Relaxed structures from a DFT study of an N dangling bond (backed by two Si) near the interface of SiO2 on Si3N4 (model 2)

They can include metastable forms and reference structures, such as a clean host or a free molecule. Learned potentials proposed many of the starting structures, and made any amorphous part.

A periodic cell (H16N81O72Si94, charge +4, net moment 1 μB), relaxed in r2SCAN:
263
Lattice="11.3 0 0 0 11.3 0 -0.2279 0.9257 25.4412" pbc="T T T"
Si 1.507 0.635 0.108
O 3.083 3.396 0.12
O 10.445 9.223 0.107
O 9.883 2.173 0.164
H 2.398 9.162 0.639
N 7.353 5.286 0.811
O 10.681 6.581 0.816
Si 8.709 1.263 0.857
N 2.067 5.818 0.863
O 2.895 0.91 0.98
H 2.599 6.638 1.131
N 0.324 0.127 1.223
N 7.011 8.408 1.22
Si 0.192 9.678 1.246
N 7.335 2.358 1.342
Si 3.078 2.461 1.437
N 9.516 4.331 1.476
N 1.807 9.05 1.46
Si 7.431 6.79 1.677
Si 7.849 3.925 1.82
H 5.67 0.419 1.89
N 1.562 2.985 2.213
Si 1.72 4.792 2.185
Si 10.21 5.822 2.17
Si 5.997 1.775 2.37
H 5.134 6.097 2.409
N 9.214 0.842 2.498
N 4.477 2.713 2.473
N 5.891 6.763 2.469
Si 5.916 8.49 2.541
Si 10.799 0.16 2.734
N 8.769 6.581 2.801
N 10.806 9.734 2.819
N 0.345 5.513 3.042
N 4.289 8.968 2.962
Si 2.605 9.227 2.958
H 3.137 0.295 3.111
H 10.073 9.128 3.156
N 7.475 4.284 3.476
N 2.755 4.876 3.563
N 2.922 10.85 3.772
Si 1.125 2.41 3.862
Si 3.796 3.514 3.917
Si 8.446 1.202 3.989
N 6.786 1.738 3.954
N 0.319 0.881 4.086
N 6.454 8.961 4.128
Si 8.18 5.684 4.181
N 1.922 8.29 4.2
H 0.934 8.527 4.3
Si 1.224 5.047 4.487
N 2.68 2.382 4.588
Si 6.694 3.323 4.706
Si 4.802 8.773 4.656
N 0.357 3.594 4.891
N 9.156 2.448 5.07
N 5.048 3.754 5.069
N 9.562 5.437 5.218
N 7.003 6.429 5.183
N 4.23 7.191 5.176
N 8.845 11.254 5.183
Si 7.314 8.126 5.348
Si 2.567 7.403 5.513
N 8.993 8.221 5.531
Si 3.379 11.134 5.524
Si 10.104 3.825 5.626
Si 0.408 0.237 5.768
N 1.738 5.898 5.809
N 4.24 9.762 5.897
N 11.197 9.88 5.929
Si 9.457 9.825 5.956
Si 5.532 6.674 6.122
N 4.273 1.114 6.245
Si 2.825 2.032 6.246
N 1.972 0.468 6.313
Si 9.198 1.24 6.304
N 7.356 3.759 6.273
Si 9.572 6.777 6.394
N 6.223 8.204 6.701
Si 4.84 3.848 6.826
N 10.772 1.156 6.897
N 2.064 8.014 7.07
N 3.178 3.471 7.166
N 11.01 7.202 7.182
Si 0.52 8.797 7.16
N 5.477 5.435 7.292
Si 1.26 6.439 7.346
Si 5.326 9.552 7.276
N 10.187 3.795 7.427
Si 7.21 5.164 7.41
N 8.791 10.013 7.525
N 6.133 11.043 7.51
N 8.205 1.41 7.664
N 8.58 6.162 7.661
Si 5.036 1.05 7.762
N 5.638 2.646 7.835
Si 7.315 2.818 7.778
Si 10.853 2.346 8.138
H 9.115 9.342 8.213
Si 7.695 11.13 8.157
N 1.147 2.611 8.631
Si 2.363 3.786 8.637
Si 9.301 4.824 8.573
N 0.123 9.524 8.62
H 11.174 10.504 8.588
N 1.809 5.465 8.687
N 7.73 4.121 8.767
N 4.631 9.333 8.778
H 4.156 8.44 8.99
N 4.268 0.791 9.312
H 7.703 10.954 9.575
N 10.369 1.877 9.817
N 10.104 5.251 10.031
Si 4.492 10.5 9.999
Si 2.189 6.388 10.093
N 3.683 7.246 10.1
Si 0.731 2.131 10.248
N 3.218 3.429 10.159
Si 0.021 8.826 10.168
H 4.556 6.802 10.36
N 1.337 7.815 10.436
Si 3.578 1.773 10.562
N 9.744 8.114 10.593
H 7.068 8.436 10.573
N 1.957 1.131 10.815
N 3.067 10.052 10.941
Si 9.576 6.513 11.036
Si 2.877 8.387 11.149
N 7.829 1.567 11.221
N 0.711 3.505 11.245
N 0.224 10.168 11.176
N 5.749 10.714 11.179
Si 9.493 1.957 11.355
H 7.229 2.372 11.372
Si 8.261 8.701 11.371
N 8.605 10.361 11.446
Si 10.692 4.464 11.503
Si 2.288 3.969 11.552
N 2.199 5.621 11.641
O 8.017 6.297 11.577
Si 1.717 10.947 11.588
Si 7.273 11.359 11.771
Si 10.147 10.637 12.037
N 4.417 1.62 12.129
N 9.497 3.481 12.149
N 10.44 0.986 12.427
N 10.638 6.011 12.407
O 4.634 5.408 12.455
Si 5.09 11.373 12.629
N 3.195 7.874 12.739
O 7.029 3.939 12.93
Si 3.238 6.195 12.9
O 2.666 3.378 12.989
N 8.172 8.263 13.083
Si 7.783 6.609 13.213
N 1.548 11.211 13.321
H 3.534 8.523 13.434
N 6.63 11.409 13.404
Si 3.918 2.539 13.54
Si 8.557 3.834 13.509
Si 5.725 4.756 13.457
O 4.046 10.512 13.482
N 10.284 10.157 13.679
Si -0.05 11.592 13.855
N 8.937 5.5 13.99
O 6.423 6.16 13.984
Si 10.442 6.335 14.172
O 4.946 3.582 14.262
Si 9.139 9.079 14.3
O 2.89 5.75 14.405
Si 2.891 11.268 14.359
O 3.458 1.47 14.64
O 8.758 2.819 14.735
O 10.041 7.781 14.78
O 0.345 5.729 14.997
Si 6.894 11.025 15.082
O 0.059 0.918 15.299
O 8.139 9.945 15.254
Si 1.847 5.546 15.631
O 5.578 10.332 15.713
O 2.865 10.521 15.772
O 7.118 1.128 15.88
Si 8.265 2.226 16.2
O 1.867 4.033 16.177
Si 4.239 10.135 16.6
O 2.197 6.645 16.742
Si 10.955 0.875 16.887
O 9.406 1.34 16.935
O 4.048 8.582 16.949
O 7.805 3.538 17.043
O 3.027 1.993 17.327
Si 1.789 3.01 17.436
O 9.006 5.96 17.38
O 0.454 2.109 17.521
O 10.676 8.074 17.532
O 0.035 10.704 17.484
Si 2.963 7.675 17.742
O 4.333 11.065 17.906
Si 7.886 4.897 17.958
O 6.401 5.574 18.08
Si 10.106 6.752 18.303
O 1.792 8.689 18.344
Si 0.235 9.264 18.263
Si 3.756 1.145 18.489
O 0.087 5.835 18.719
O 3.942 6.788 18.718
O 1.826 3.859 18.799
O 4.946 2.077 19.057
Si 5.266 5.957 19.208
O 8.484 4.549 19.414
O 2.696 0.838 19.692
Si 0.837 4.764 19.694
O 9.397 7.264 19.674
O 10.832 9.456 19.735
O 4.71 4.582 19.864
O 8.767 2.093 20.092
Si 4.95 3.071 20.337
O 10.932 3.842 20.317
Si 9.329 3.614 20.416
O 6.039 6.754 20.405
Si 9.845 8.493 20.626
O 1.868 5.45 20.742
O 6.418 11.733 20.771
Si 7.47 1.655 20.97
O 6.433 2.931 21.012
O 8.491 9.142 21.247
Si 2.927 1.164 21.266
O 3.735 2.596 21.338
O 8.912 3.992 21.938
O 10.749 7.945 21.862
O 3.946 11.342 21.871
Si 2.653 6.052 22.037
Si 5.893 6.509 22.003
O 1.508 1.138 22.067
Si 5.537 11.292 22.1
O 4.27 6.265 22.209
O 2.094 7.561 22.158
O 8.161 1.297 22.41
O 6.059 9.815 22.37
Si 7.486 9.086 22.53
O 1.089 9.936 22.521
O 6.586 5.178 22.598
Si 0.8 8.364 22.635
O 6.866 7.591 22.79
Si 7.874 4.381 23.1
Si 0.771 11.401 23.087
O 2.123 5.069 23.227
O 5.864 0.898 23.442
O 10.466 11.541 23.391
O 8.348 9.811 23.736
Si 7.316 1.544 23.767
O 7.244 3.144 23.948
O 8.789 5.186 24.211
O 0.592 8.021 24.204
Si 9.318 10.934 24.418
Si 1.553 4.379 24.542
O 1.022 2.836 24.565
O 1.492 11.589 24.559
N 0.13 5.278 25.049
N 8.249 0.915 25.104
H 7.064 6.121 25.242
Si 9.85 4.677 25.331
Si 0.426 6.966 25.366

A periodic cell (H16N81O72Si94, net moment 1 μB), relaxed in r2SCAN:
263
Lattice="11.3 0 0 0 11.3 0 -0.2279 0.9257 25.4412" pbc="T T T"
Si 1.519 0.652 0.139
O 9.868 2.136 0.105
O 3.102 3.397 0.124
O 10.492 9.244 0.124
H 6.365 5.03 0.286
H 2.428 9.172 0.678
N 7.238 5.183 0.776
O 10.672 6.543 0.818
Si 8.712 1.277 0.894
N 2.089 5.842 0.867
O 2.912 0.935 0.97
N 0.335 0.148 1.244
H 2.507 6.704 1.208
N 6.91 8.256 1.16
N 7.344 2.344 1.35
Si 0.229 9.694 1.296
Si 3.094 2.477 1.468
N 1.836 9.087 1.498
N 9.591 4.227 1.565
Si 7.354 6.649 1.638
Si 7.887 3.945 1.797
H 5.659 0.435 1.912
N 1.572 3.007 2.214
Si 1.729 4.822 2.208
Si 10.194 5.745 2.171
Si 6.011 1.781 2.398
N 9.217 0.836 2.506
N 4.493 2.741 2.479
Si 5.899 8.393 2.537
H 5.129 6.028 2.605
N 5.907 6.67 2.59
N 8.739 6.522 2.748
Si 10.806 0.187 2.768
N 10.809 9.762 2.84
N 4.319 8.887 2.923
N 0.371 5.564 3.045
Si 2.684 9.31 3.003
H 10.102 9.141 3.202
H 2.672 0.377 3.264
N 7.496 4.259 3.491
N 2.77 4.896 3.57
N 2.834 10.855 3.818
Si 1.107 2.45 3.885
Si 3.802 3.529 3.933
Si 8.459 1.229 4.006
N 6.792 1.742 3.974
N 0.28 0.94 4.109
N 6.481 8.943 4.102
Si 8.168 5.676 4.168
N 1.962 8.281 4.184
H 0.994 8.574 4.316
Si 1.223 5.084 4.489
N 2.667 2.414 4.591
Si 4.812 8.792 4.603
Si 6.716 3.34 4.729
N 0.352 3.639 4.899
N 9.187 2.445 5.055
N 5.056 3.765 5.071
N 9.57 5.464 5.2
N 7.021 6.431 5.213
N 4.253 7.212 5.193
N 8.845 11.264 5.194
Si 7.322 8.134 5.338
Si 2.594 7.424 5.506
N 9.004 8.241 5.531
Si 3.352 11.143 5.455
Si 10.081 3.842 5.613
Si 0.423 0.271 5.778
N 1.765 5.915 5.812
N 4.257 9.784 5.856
N 11.203 9.907 5.931
Si 9.46 9.845 5.964
Si 5.541 6.704 6.144
N 4.28 1.114 6.211
Si 2.844 2.034 6.241
N 1.976 0.504 6.341
Si 9.21 1.269 6.296
N 7.359 3.803 6.281
Si 9.571 6.785 6.384
N 6.252 8.231 6.71
Si 4.864 3.865 6.828
N 10.77 1.162 6.923
N 2.071 8.035 7.068
Si 0.527 8.814 7.147
N 3.19 3.481 7.16
N 11.018 7.217 7.165
Si 5.328 9.582 7.23
N 5.467 5.466 7.31
Si 1.268 6.462 7.332
N 10.18 3.815 7.422
Si 7.212 5.177 7.379
N 8.797 10.032 7.538
N 6.14 11.065 7.499
Si 5.033 1.07 7.729
N 8.207 1.441 7.652
N 8.585 6.18 7.658
N 5.63 2.654 7.838
Si 7.302 2.852 7.751
Si 10.844 2.374 8.136
Si 7.698 11.165 8.14
H 9.072 9.331 8.216
N 1.137 2.647 8.637
Si 2.37 3.799 8.616
Si 9.286 4.84 8.58
N 0.132 9.533 8.617
H 11.136 10.499 8.571
N 1.822 5.482 8.674
N 4.623 9.364 8.738
N 7.718 4.143 8.766
H 4.148 8.473 8.94
N 4.27 0.802 9.295
H 7.701 11.004 9.563
N 10.367 1.907 9.83
N 10.105 5.254 10.022
Si 4.499 10.522 9.965
N 3.226 3.431 10.143
Si 2.206 6.407 10.069
N 3.697 7.274 10.064
Si 0.727 2.164 10.247
Si 0.025 8.834 10.162
H 4.576 6.834 10.303
N 1.358 7.837 10.419
Si 3.578 1.775 10.528
N 9.755 8.122 10.596
H 7.069 8.424 10.594
N 1.953 1.152 10.807
N 3.079 10.072 10.936
Si 9.642 6.516 11.069
Si 2.895 8.404 11.116
N 7.846 1.577 11.236
N 0.225 10.182 11.167
N 5.756 10.713 11.166
N 0.719 3.524 11.258
Si 9.504 1.996 11.376
H 7.237 2.375 11.382
Si 8.271 8.671 11.386
N 8.605 10.343 11.448
Si 2.299 3.981 11.527
Si 10.713 4.515 11.52
N 2.252 5.627 11.599
O 8.063 6.314 11.614
Si 1.715 10.962 11.557
Si 7.287 11.358 11.746
Si 10.145 10.644 12.031
N 4.42 1.618 12.117
N 9.523 3.512 12.187
N 10.442 0.994 12.426
O 4.644 5.37 12.42
N 10.727 6.048 12.353
Si 5.106 11.374 12.606
N 3.247 7.877 12.703
Si 3.268 6.195 12.848
O 2.68 3.393 12.975
O 7.043 3.936 12.951
N 8.174 8.26 13.106
Si 7.811 6.586 13.265
N 1.559 11.223 13.302
Si 5.739 4.763 13.44
H 3.591 8.523 13.395
N 6.64 11.405 13.396
Si 3.929 2.548 13.513
Si 8.58 3.899 13.544
O 4.068 10.521 13.486
N 10.303 10.16 13.676
Si -0.05 11.592 13.825
O 6.375 6.194 13.947
N 8.875 5.501 14.126
Si 10.41 6.285 14.069
O 4.95 3.589 14.257
Si 9.182 9.059 14.282
Si 2.898 11.287 14.324
O 2.895 5.772 14.368
O 3.46 1.488 14.631
O 8.768 2.8 14.731
O 10.092 7.759 14.736
O 0.321 5.694 14.956
Si 6.927 11.006 15.049
O 0.082 0.921 15.281
O 8.171 9.931 15.257
Si 1.82 5.556 15.557
O 5.606 10.321 15.716
O 2.877 10.543 15.752
O 7.138 1.099 15.891
Si 8.278 2.214 16.173
O 1.887 4.055 16.164
Si 4.249 10.142 16.561
O 2.176 6.652 16.696
Si 10.97 0.884 16.853
O 9.424 1.34 16.935
O 4.044 8.589 16.924
O 7.822 3.514 17.058
O 3.031 2.013 17.336
Si 1.792 3.034 17.413
O 9.007 5.966 17.401
O 0.467 2.118 17.502
O 10.669 8.091 17.53
O 0.057 10.718 17.477
Si 2.955 7.667 17.689
Si 7.894 4.884 17.947
O 4.326 11.06 17.886
O 6.401 5.554 18.064
Si 0.243 9.275 18.244
Si 10.104 6.77 18.303
O 1.795 8.684 18.321
Si 3.754 1.137 18.476
O 0.092 5.869 18.74
O 3.94 6.775 18.668
O 1.812 3.876 18.785
O 4.95 2.06 19.05
Si 5.257 5.942 19.18
O 8.478 4.562 19.419
O 2.706 0.819 19.69
Si 0.84 4.783 19.698
O 9.398 7.297 19.673
O 10.852 9.474 19.723
O 4.687 4.567 19.827
O 8.772 2.115 20.102
Si 4.946 3.065 20.321
O 10.929 3.865 20.315
Si 9.323 3.641 20.435
O 6.023 6.734 20.382
Si 9.868 8.517 20.627
O 1.88 5.452 20.748
O 6.43 11.757 20.777
Si 7.477 1.685 20.988
O 6.426 2.951 20.991
O 8.523 9.179 21.25
Si 2.932 1.15 21.266
O 3.731 2.59 21.32
O 10.781 7.953 21.842
O 8.906 4.012 21.946
O 3.97 11.345 21.869
Si 5.916 6.503 21.993
O 1.515 1.113 22.058
Si 2.661 6.041 22.063
Si 5.562 11.32 22.119
O 4.287 6.255 22.201
O 2.108 7.555 22.173
O 8.166 1.319 22.417
O 6.098 9.85 22.389
Si 7.52 9.105 22.546
O 6.629 5.193 22.589
O 1.107 9.929 22.551
O 6.882 7.614 22.725
Si 0.812 8.357 22.667
Si 0.78 11.399 23.12
Si 7.919 4.426 23.164
O 2.141 5.048 23.232
O 5.876 0.94 23.441
O 10.474 11.535 23.392
O 8.389 9.809 23.744
Si 7.342 1.567 23.795
O 7.246 3.166 23.941
O 8.878 5.187 24.224
O 0.578 7.993 24.21
Si 9.339 10.941 24.462
O 1.041 2.829 24.554
Si 1.56 4.377 24.573
O 1.511 11.61 24.567
N 0.151 5.264 25.063
N 8.252 12.208 25.113
Si 9.864 4.665 25.429
Si 0.423 6.946 25.399

A periodic cell (H16N81O72Si94, charge -1), relaxed in r2SCAN:
263
Lattice="11.3 0 0 0 11.3 0 -0.2279 0.9257 25.4412" pbc="T T T"
Si 1.522 0.654 0.139
O 9.869 2.151 0.097
O 3.116 3.38 0.11
O 10.512 9.247 0.114
H 6.294 5.083 0.421
H 2.428 9.156 0.679
N 7.241 5.217 0.758
O 10.704 6.559 0.828
Si 8.712 1.3 0.895
N 2.116 5.814 0.861
O 2.919 0.931 0.963
N 0.341 0.149 1.242
H 2.658 6.622 1.151
N 7.055 8.346 1.231
N 7.35 2.367 1.345
Si 0.232 9.692 1.302
Si 3.105 2.472 1.464
N 1.838 9.09 1.501
N 9.591 4.248 1.552
Si 7.314 6.72 1.637
Si 7.877 3.993 1.782
H 5.676 0.442 1.893
N 1.583 3.002 2.208
Si 1.743 4.821 2.214
Si 10.192 5.763 2.177
Si 6.023 1.787 2.384
N 9.225 0.852 2.502
N 4.498 2.735 2.476
Si 5.95 8.35 2.49
N 5.913 6.64 2.63
Si 10.803 0.187 2.762
N 8.762 6.521 2.764
N 10.788 9.76 2.836
N 4.349 8.9 2.91
N 0.381 5.554 3.042
Si 2.716 9.294 2.994
H 10.005 9.176 3.096
H 5.416 5.994 3.213
H 2.678 0.363 3.261
N 7.502 4.26 3.494
N 2.771 4.886 3.582
N 2.825 10.843 3.821
Si 1.114 2.446 3.879
Si 3.808 3.525 3.927
Si 8.462 1.232 3.999
N 6.797 1.74 3.967
N 0.284 0.937 4.105
N 6.49 8.93 4.14
Si 8.164 5.694 4.15
N 1.973 8.267 4.172
H 0.994 8.536 4.269
Si 1.226 5.08 4.487
N 2.676 2.404 4.585
Si 4.834 8.787 4.571
Si 6.721 3.34 4.714
N 0.361 3.632 4.903
N 9.197 2.443 5.053
N 5.059 3.757 5.069
N 9.573 5.461 5.205
N 4.261 7.211 5.203
N 8.854 11.267 5.19
N 7.043 6.4 5.295
Si 7.315 8.127 5.366
Si 3.357 11.127 5.448
Si 2.603 7.423 5.498
Si 10.085 3.845 5.604
N 9.002 8.236 5.552
Si 0.428 0.266 5.77
N 1.767 5.915 5.811
N 4.265 9.771 5.846
N 11.206 9.906 5.932
Si 9.461 9.841 5.953
N 4.286 1.103 6.208
Si 2.851 2.024 6.23
Si 5.532 6.714 6.175
N 1.981 0.498 6.34
Si 9.217 1.269 6.29
N 7.36 3.79 6.27
Si 9.581 6.782 6.38
Si 4.87 3.864 6.825
N 6.261 8.218 6.765
N 10.776 1.156 6.923
N 2.079 8.036 7.067
Si 0.533 8.814 7.14
N 3.193 3.47 7.158
N 11.025 7.219 7.168
Si 5.323 9.576 7.222
Si 7.228 5.197 7.316
N 5.463 5.455 7.32
Si 1.273 6.465 7.324
N 10.186 3.812 7.422
N 8.805 10.038 7.535
N 6.136 11.057 7.519
N 8.208 1.443 7.646
Si 5.036 1.069 7.723
Si 7.302 2.859 7.743
N 8.605 6.182 7.665
N 5.631 2.65 7.84
Si 10.845 2.372 8.127
Si 7.702 11.168 8.134
H 9.025 9.297 8.19
N 1.134 2.65 8.643
Si 2.372 3.799 8.606
Si 9.281 4.836 8.571
N 0.148 9.539 8.615
H 11.104 10.488 8.553
N 7.716 4.151 8.749
N 1.825 5.482 8.672
N 4.585 9.377 8.724
H 4.095 8.495 8.91
N 4.262 0.807 9.295
H 7.712 11.012 9.559
N 10.367 1.903 9.833
N 10.104 5.247 10.023
Si 4.486 10.526 9.953
N 3.221 3.433 10.146
Si 2.203 6.407 10.064
N 3.69 7.277 10.066
Si 0.724 2.166 10.244
Si 0.024 8.837 10.152
H 4.58 6.847 10.276
N 1.354 7.836 10.423
Si 3.572 1.777 10.523
N 9.753 8.121 10.596
H 7.064 8.421 10.594
N 1.948 1.154 10.812
N 3.073 10.075 10.942
Si 9.641 6.513 11.06
Si 2.89 8.405 11.114
N 7.844 1.574 11.237
N 0.219 10.18 11.169
N 5.747 10.712 11.159
N 0.714 3.519 11.268
Si 9.502 1.993 11.37
H 7.231 2.373 11.354
Si 8.269 8.667 11.382
Si 2.294 3.981 11.524
Si 10.708 4.512 11.515
N 8.599 10.338 11.453
N 2.246 5.627 11.598
O 8.06 6.312 11.612
Si 1.708 10.963 11.554
Si 7.279 11.355 11.735
Si 10.139 10.64 12.031
N 4.416 1.618 12.118
N 9.519 3.508 12.187
N 10.429 0.989 12.433
O 4.639 5.371 12.423
N 10.721 6.046 12.353
Si 5.099 11.372 12.599
N 3.24 7.877 12.705
Si 3.26 6.195 12.843
O 7.036 3.935 12.949
O 2.68 3.398 12.975
N 8.169 8.256 13.105
Si 7.808 6.582 13.261
N 1.552 11.224 13.303
Si 5.733 4.762 13.439
H 3.585 8.523 13.397
N 6.633 11.4 13.39
Si 3.926 2.548 13.51
Si 8.574 3.896 13.539
O 4.064 10.523 13.488
N 10.301 10.152 13.677
Si -0.058 11.588 13.824
O 6.372 6.192 13.947
N 8.869 5.496 14.126
Si 10.403 6.281 14.065
O 4.946 3.589 14.258
Si 9.177 9.054 14.279
Si 2.892 11.289 14.32
O 2.888 5.773 14.367
O 3.454 1.49 14.631
O 8.76 2.798 14.729
O 10.084 7.754 14.738
O 0.313 5.689 14.957
Si 6.92 11.004 15.04
O 0.072 0.914 15.283
O 8.164 9.93 15.254
Si 1.813 5.555 15.554
O 5.601 10.318 15.714
O 2.87 10.545 15.749
O 7.128 1.097 15.886
Si 8.268 2.213 16.169
O 1.883 4.054 16.163
Si 4.241 10.142 16.557
O 2.166 6.652 16.693
Si 10.958 0.882 16.854
O 9.411 1.336 16.932
O 4.033 8.588 16.918
O 7.813 3.516 17.053
O 3.011 2 17.333
Si 1.781 3.031 17.411
O 8.999 5.971 17.401
O 0.45 2.122 17.498
O 10.661 8.09 17.533
O 0.046 10.718 17.483
Si 2.946 7.667 17.686
Si 7.887 4.886 17.945
O 4.319 11.058 17.883
O 6.393 5.555 18.061
Si 10.098 6.768 18.308
O 1.787 8.685 18.318
Si 0.233 9.274 18.251
Si 3.742 1.132 18.476
O 0.088 5.864 18.734
O 3.933 6.776 18.66
O 1.805 3.873 18.783
O 4.935 2.064 19.038
Si 5.249 5.943 19.18
O 8.475 4.562 19.412
O 2.7 0.81 19.691
Si 0.834 4.78 19.699
O 9.4 7.291 19.681
O 10.845 9.47 19.728
O 4.673 4.567 19.814
O 8.758 2.116 20.09
Si 4.935 3.065 20.314
O 10.921 3.859 20.305
Si 9.314 3.638 20.433
O 6.013 6.737 20.377
Si 9.862 8.514 20.641
O 1.874 5.448 20.745
O 6.415 11.766 20.773
Si 7.466 1.69 20.987
O 6.416 2.958 20.974
O 8.513 9.171 21.25
Si 2.922 1.147 21.27
O 3.719 2.59 21.309
O 8.898 4.01 21.937
O 10.778 7.954 21.854
O 3.966 11.35 21.873
O 1.501 1.111 22.05
Si 5.911 6.506 21.994
Si 2.654 6.042 22.065
Si 5.559 11.327 22.126
O 4.281 6.253 22.192
O 2.102 7.558 22.152
O 8.159 1.328 22.408
O 6.094 9.856 22.382
O 1.101 9.933 22.545
O 6.634 5.195 22.566
Si 7.514 9.11 22.558
O 6.872 7.62 22.718
Si 0.815 8.36 22.674
Si 0.765 11.401 23.125
Si 7.92 4.437 23.166
O 2.135 5.051 23.23
O 5.877 0.953 23.436
O 10.463 11.536 23.393
O 8.392 9.821 23.733
Si 7.347 1.576 23.798
O 7.24 3.175 23.929
O 8.897 5.196 24.201
O 0.612 7.992 24.215
Si 9.329 10.942 24.484
O 1.041 2.832 24.552
Si 1.561 4.38 24.583
O 1.514 11.617 24.558
N 8.261 0.929 25.106
N 0.157 5.274 25.065
Si 9.865 4.682 25.429
Si 0.446 6.952 25.415
